Relaxed structures from a DFT study of these cases:
- bulk polar (Pca21) Hf0.5Zr0.5O2; ordered alloy, stress-free
- bulk rock-salt TaC; stress-free
- a shorted capacitor of polar (Pca21) Hf0.5Zr0.5O2 (001) between Ta-ended TaC(111) electrodes; 8 cation planes thick, ordered alloy, rock-salt TaC strained to fit the film, abrupt single-domain model

They can include metastable forms, forms that only their symmetry keeps from distorting, and reference structures, such as a clean host or a free molecule. Many lattices were held, and may come from another functional. Learned potentials proposed many of the starting structures, and made any amorphous part.

A periodic stack of film and electrode (30 C, 24 Hf, 96 O, 40 Ta and 24 Zr atoms), relaxed in r2SCAN+rVV10 with its third lattice vector free:
214
Lattice="5.2453 0 0 0.0046 15.1053 0 2.3985 2.8965 30.9794" pbc="T T T"
Hf 5.083 10.037 0.014
Hf 4.979 4.904 0.087
Zr 2.399 7.514 0.056
O 3.417 0.912 0.747
O 0.753 1.549 0.746
O 3.396 10.977 0.696
O 3.312 5.883 0.797
O 0.682 6.573 0.761
O 0.743 11.618 0.85
O 1.316 3.955 1.076
O 3.978 8.525 1.088
O 1.338 9.015 1.121
O 3.988 13.606 1.091
O 1.333 14.056 1.078
O 3.964 3.477 1.211
Hf 5.346 2.544 2.497
Zr 2.696 4.874 2.526
Hf 5.319 7.596 2.503
Zr 2.709 10.012 2.485
Hf 5.342 12.672 2.491
Zr 2.729 15.006 2.477
O 4.489 0.876 3.215
O 1.871 1.593 3.191
O 4.467 5.91 3.212
O 1.843 6.629 3.164
O 4.478 10.974 3.196
O 1.851 11.674 3.219
O 1.124 3.94 3.711
O 3.764 8.603 3.684
O 1.125 8.988 3.697
O 3.776 13.626 3.706
O 1.144 14.036 3.706
O 3.782 3.535 3.754
Zr 2.38 2.552 5.049
Hf 4.994 4.903 5.031
Zr 2.379 7.599 5.009
Hf 5.006 9.958 5.009
Zr 2.385 12.645 5.04
Hf 5.007 14.98 5.026
O 3.237 0.836 5.686
O 0.6 1.585 5.703
O 3.232 5.874 5.672
O 0.606 6.623 5.683
O 3.243 10.917 5.673
O 0.61 11.659 5.704
O 3.956 8.57 6.24
O 1.311 8.987 6.243
O 3.946 3.531 6.282
O 1.3 3.952 6.262
O 3.955 13.602 6.265
O 1.307 14.026 6.265
Hf 5.344 7.618 7.53
Zr 2.722 9.959 7.543
Hf 5.341 2.58 7.557
Zr 2.72 4.918 7.558
Hf 5.349 12.655 7.552
Zr 2.725 14.992 7.566
O 4.501 0.858 8.211
O 1.875 1.628 8.178
O 4.5 5.899 8.204
O 1.871 6.658 8.173
O 4.503 10.934 8.204
O 1.877 11.694 8.183
O 3.801 3.538 8.805
O 1.157 3.961 8.799
O 3.803 8.575 8.778
O 1.157 8.994 8.78
O 3.808 13.606 8.801
O 1.16 14.032 8.804
Zr 2.375 2.567 10.088
Hf 5.003 4.904 10.07
Zr 2.389 7.603 10.062
Hf 5.011 9.947 10.057
Zr 2.384 12.647 10.085
Hf 4.998 14.978 10.081
O 5.823 1.615 10.698
O 3.23 5.863 10.696
O 5.847 6.636 10.707
O 3.232 10.899 10.686
O 5.849 11.672 10.721
O 3.211 15.921 10.682
O 3.938 3.53 11.33
O 1.289 3.962 11.332
O 3.955 8.567 11.309
O 1.311 8.991 11.305
O 3.937 13.597 11.338
O 1.296 14.032 11.333
Hf 5.339 2.571 12.594
Zr 2.736 4.903 12.601
Hf 5.359 7.612 12.565
Zr 2.734 9.964 12.58
Hf 5.36 12.667 12.594
Zr 2.72 15.003 12.618
O 1.899 1.675 13.142
O 4.529 5.884 13.226
O 1.904 6.672 13.178
O 4.536 10.912 13.204
O 1.901 11.707 13.2
O 4.539 15.91 13.165
O 3.835 8.572 13.838
O 1.185 8.987 13.834
O 3.813 3.517 13.862
O 1.172 3.973 13.871
O 3.825 13.579 13.873
O 1.167 14.039 13.869
Zr 2.308 2.578 15.127
Hf 4.988 4.879 15.116
Zr 2.423 7.58 15.061
Hf 5.03 9.965 15.066
Zr 2.381 12.657 15.13
Hf 4.94 14.965 15.117
O 3.138 15.896 15.529
O 5.757 1.632 15.601
O 3.242 5.855 15.674
O 5.903 6.604 15.726
O 3.274 10.919 15.686
O 5.856 11.683 15.709
O 3.846 3.499 16.391
O 3.975 8.575 16.401
O 1.322 8.983 16.377
O 6.456 14.056 16.399
O 6.417 3.995 16.492
O 3.836 13.581 16.493
Hf 5.44 7.6 17.529
Hf 5.22 2.524 17.61
Zr 2.785 9.917 17.586
Hf 5.419 12.728 17.637
Zr 2.59 15.079 17.619
Zr 2.795 4.808 17.686
O 1.834 1.849 18.017
O 4.443 15.804 18.016
O 4.135 6.263 18.175
O 1.59 11.382 18.165
O 1.549 6.35 18.536
O 4.25 11.207 18.503
Ta 1.635 2.014 20.164
Ta 4.201 6.539 20.248
Ta 6.808 8.027 20.203
Ta 4.202 9.588 20.207
Ta 1.597 11.077 20.234
Ta 4.256 15.636 20.161
Ta 4.202 3.537 20.305
Ta 6.788 5.075 20.321
Ta 4.184 12.546 20.286
Ta 1.585 14.102 20.288
C 5.111 11.077 21.45
C 5.116 2.012 21.477
C 2.441 3.52 21.497
C 5.051 5.044 21.499
C 2.48 6.539 21.472
C 5.079 8.055 21.47
C 2.467 9.555 21.458
C 2.444 12.585 21.455
C 5.068 14.11 21.461
C 2.497 15.626 21.469
Ta 5.963 3.53 22.811
Ta 3.34 5.032 22.831
Ta 5.961 6.543 22.791
Ta 3.336 8.049 22.766
Ta 5.959 9.571 22.754
Ta 3.344 11.086 22.762
Ta 5.969 12.588 22.781
Ta 3.343 14.099 22.776
Ta 5.973 15.621 22.773
Ta 3.349 17.117 22.788
C 6.845 8.048 24.123
C 4.229 9.561 24.107
C 6.843 11.076 24.108
C 4.218 12.597 24.126
C 6.838 14.12 24.135
C 4.219 15.627 24.145
C 4.194 3.522 24.181
C 6.816 5.028 24.181
C 4.205 6.536 24.153
C 6.837 17.13 24.168
Ta 5.091 8.017 25.43
Ta 2.473 9.563 25.391
Ta 5.091 11.084 25.413
Ta 2.47 12.601 25.433
Ta 5.072 5.009 25.538
Ta 2.453 6.509 25.5
Ta 5.1 14.133 25.455
Ta 2.459 15.648 25.509
Ta 2.446 3.513 25.572
Ta 5.067 17.142 25.551
C 3.335 8.078 26.741
C 5.965 9.577 26.716
C 3.356 11.077 26.732
C 5.982 12.576 26.737
C 5.955 6.568 26.816
C 3.336 14.061 26.756
C 5.94 15.585 26.831
C 5.967 3.545 26.923
C 3.338 5.047 26.886
C 3.336 17.121 26.91
Ta 6.82 8.116 28.02
Ta 4.207 9.588 27.997
Ta 6.868 11.06 28.004
Ta 4.254 12.545 28.028
Ta 6.837 14.042 28.04
Ta 4.212 3.563 28.129
Ta 6.82 5.137 28.108
Ta 4.215 6.636 28.065
Ta 4.176 15.518 28.053
Ta 6.816 17.079 28.073
O 3.295 8.142 29.377
O 5.941 9.655 29.366
O 3.446 11.099 29.449
O 6.097 12.455 29.415
O 3.331 13.867 29.403
O 6.006 6.772 29.555
Zr 4.813 5.314 30.89
Hf 7.453 17.946 30.937
Zr 4.828 15.52 30.959
